Relaxed crystal structures

Ca4Ni3C5 (C2/m), relaxed in r2SCAN:
{"group": "C2/m", "cell": {"a": 18.344, "b": 3.512, "c": 6.334, "beta": 94.36}, "sites": [["C", "2a", 0, 0, 0], ["Ni", "2b", 0, 0.5, 0], ["Ni", "4i", 0.0632, 0, 0.2415], ["C", "4i", 0.1066, 0.5, 0.3796], ["C", "4i", 0.1654, 0.5, 0.515], ["Ca", "4i", 0.9065, 0, 0.2964], ["Ca", "4i", 0.2156, 0, 0.2735]]}

Ca4Ni3C5 (C2/m), no spin, relaxed in r2SCAN:
{"group": "C2/m", "cell": {"a": 10.6, "b": 3.833, "c": 9.874, "beta": 99.12}, "sites": [["C", "2a", 0, 0, 0], ["Ni", "2b", 0, 0.5, 0], ["Ni", "4i", 0.1141, 0, 0.1548], ["C", "4i", 0.2462, 0, 0.293], ["C", "4i", 0.3556, 0, 0.3705], ["Ca", "4i", 0.1687, 0, 0.8433], ["Ca", "4i", 0.0997, 0.5, 0.3716]]}

ScNiC (P42/mmc), relaxed in r2SCAN:
{"group": "P4_2/mmc", "cell": {"a": 3.534, "c": 6.233}, "sites": [["Sc", "2e", 0, 0, 0.25], ["Ni", "2b", 0.5, 0.5, 0], ["C", "2c", 0, 0.5, 0]]}

Sc5Ni3C6 (Pmm2), relaxed in r2SCAN:
{"group": "Pmm2", "cell": {"a": 3.49, "b": 13.73, "c": 3.542}, "sites": [["Ni", "1c", 0.5, 0, 0.51], ["C", "1a", 0, 0, 0.509], ["Sc", "2g", 0, 0.1113, 0.0107], ["Ni", "2h", 0.5, 0.1962, 0.5103], ["C", "2h", 0.5, 0.2383, 0.0073], ["C", "2h", 0.5, 0.3246, 0.2129], ["Sc", "2g", 0, 0.3435, 0.7143], ["Sc", "1d", 0.5, 0.5, 0.2191], ["C", "1b", 0, 0.5, 0.7238]]}
